Relaxed crystal structures

SrCu2GeSe4 (Ama2), relaxed in r2SCAN+rVV10:
{"group": "Ama2", "cell": {"a": 10.597, "b": 10.468, "c": 6.655}, "sites": [["Sr", "4a", 0, 0, 0], ["Cu", "8c", 0.1286, 0.1666, 0.4637], ["Ge", "4b", 0.25, 0.3014, 0.9739], ["Se", "4b", 0.25, 0.1169, 0.7673], ["Se", "4b", 0.25, 0.4854, 0.7729], ["Se", "8c", 0.0662, 0.2913, 0.1743]]}

SrSn2GeSe4 (Cmmm), relaxed in r2SCAN+rVV10:
{"group": "Cmmm", "cell": {"a": 11.95, "b": 8.454, "c": 4.222}, "sites": [["Sr", "2a", 0, 0, 0], ["Ge", "2b", 0.5, 0, 0], ["Sn", "4f", 0.25, 0.25, 0.5], ["Se", "4g", 0.2581, 0, 0], ["Se", "4j", 0, 0.2659, 0.5]]}

SrSn2GeSe4 (Pm), relaxed in r2SCAN+rVV10:
{"group": "Pm", "cell": {"a": 8.405, "b": 4.271, "c": 6.216, "beta": 110}, "sites": [["Sr", "1a", 0.005, 0, 0.003], ["Ge", "1a", 0.497, 0, -0.0949], ["Sn", "1b", 0.5975, 0.5, 0.4237], ["Sn", "1b", 0.0971, 0.5, 0.4788], ["Se", "1a", 0.3765, 0, 0.4731], ["Se", "1a", 0.8745, 0, 0.4628], ["Se", "1b", 0.2497, 0.5, -0.081], ["Se", "1b", 0.7126, 0.5, -0.1135]]}

Sr2Ge (Fm-3m), relaxed in r2SCAN+rVV10:
{"group": "Fm-3m", "cell": {"a": 7.612}, "sites": [["Ge", "4a", 0, 0, 0], ["Sr", "8c", 0.25, 0.25, 0.25]]}

SrPb3GeSe5 (R3m), relaxed in r2SCAN+rVV10:
{"group": "R3m", "cell": {"a": 4.284, "c": 52.679}, "sites": [["Sr", "3a", 0, 0, 0], ["Ge", "3a", 0, 0, 0.3975], ["Pb", "3a", 0, 0, 0.7935], ["Pb", "3a", 0, 0, 0.1953], ["Pb", "3a", 0, 0, 0.5971], ["Se", "3a", 0, 0, 0.702], ["Se", "3a", 0, 0, 0.0926], ["Se", "3a", 0, 0, 0.4946], ["Se", "3a", 0, 0, 0.8964], ["Se", "3a", 0, 0, 0.2987]]}

SrAu2GeS4 (P-421c), relaxed in r2SCAN+rVV10:
{"group": "P-42_1c", "cell": {"a": 6.921, "c": 7.656}, "sites": [["Sr", "2a", 0, 0, 0], ["Ge", "2b", 0, 0, 0.5], ["Au", "4d", 0, 0.5, 0.3459], ["S", "8e", 0.1635, 0.2095, 0.3352]]}

SrPb3GeSe5 (Cm), relaxed in r2SCAN+rVV10:
{"group": "Cm", "cell": {"a": 14.236, "b": 4.289, "c": 10.563, "beta": 119.43}, "sites": [["Sr", "2a", 0, 0, 0], ["Ge", "2a", 0.8107, 0, 0.214], ["Pb", "2a", 0.4047, 0, 0.5989], ["Pb", "2a", 0.2024, 0, 0.8074], ["Pb", "2a", 0.6066, 0, 0.3925], ["Se", "2a", 0.2142, 0, 0.2885], ["Se", "2a", 0.603, 0, 0.9002], ["Se", "2a", 0.9922, 0, 0.4708], ["Se", "2a", 0.3936, 0, 0.1], ["Se", "2a", 0.8015, 0, 0.6928]]}
